Relaxed surfaces of Nb3Te (Pm-3n)

Miller indices refer to the conventional cell with roughly a = 5.3 Å. A slab's termination, or an adsorbate's site, needn't be the most stable one. Unless it was free, the lattice is the bulk crystal's, which may come from another functional.

A (211) slab with O added as an adsorbate (Nb24OTe8), relaxed in r2SCAN with the first 16 atoms held:
33
Lattice="7.4518 0 0 0 9.1265 0 0 0 22.309" pbc="T T F"
Te 7.379 2.948 6.502
Nb 2.725 3.898 6.461
Te 0.073 7.511 6.502
Nb 4.727 8.462 6.461
Nb 2.054 0.606 6.758
Nb 5.397 5.169 6.758
Nb 4.526 2.364 7.295
Nb 2.926 6.927 7.295
Nb 6.464 0.746 8.208
Nb 0.988 5.309 8.208
Nb 1.879 2.333 8.743
Nb 5.572 6.896 8.743
Te 3.721 0.059 8.994
Te 3.731 4.623 8.994
Nb 6.53 3.784 9.326
Nb 0.922 8.347 9.326
Nb 4.663 2.301 10.493
Nb 2.808 6.857 10.481
Te 7.449 1.475 10.807
Te 0 6.031 10.799
Nb 5.605 8.331 11.044
Nb 1.859 3.767 11.097
Nb 2.746 0.753 11.592
Nb 4.745 5.334 11.594
Nb 0.795 8.265 12.466
Nb 6.722 3.682 12.629
Nb 5.795 0.903 13.042
Nb 1.682 5.575 13.095
Nb 1.077 2.03 13.349
Te 3.816 3.136 13.315
Te 3.673 7.691 13.272
Nb 6.386 6.649 13.406
O 7.394 5.037 14.098

A (211) slab with O added as an adsorbate (Nb24OTe8), relaxed in HSE06+D4 with the first 16 atoms held:
33
Lattice="7.4518 0 0 0 9.1265 0 0 0 22.309" pbc="T T F"
Te 7.379 2.948 6.502
Nb 2.725 3.898 6.461
Te 0.073 7.511 6.502
Nb 4.727 8.462 6.461
Nb 2.054 0.606 6.758
Nb 5.397 5.169 6.758
Nb 4.526 2.364 7.295
Nb 2.926 6.927 7.295
Nb 6.464 0.746 8.208
Nb 0.988 5.309 8.208
Nb 1.879 2.333 8.743
Nb 5.572 6.896 8.743
Te 3.721 0.059 8.994
Te 3.731 4.623 8.994
Nb 6.53 3.784 9.326
Nb 0.922 8.347 9.326
Nb 2.8 6.849 10.434
Nb 4.665 2.297 10.45
Te 7.445 1.477 10.761
Te 7.447 6.03 10.752
Nb 5.625 8.337 11.007
Nb 1.839 3.77 11.058
Nb 2.735 0.753 11.545
Nb 4.756 5.347 11.545
Nb 0.79 8.265 12.401
Nb 6.726 3.683 12.568
Nb 5.799 0.925 12.977
Nb 1.659 5.607 13.01
Te 3.673 7.686 13.146
Te 3.829 3.129 13.185
Nb 1.088 2.046 13.258
Nb 6.38 6.639 13.324
O 7.387 5.042 14.018
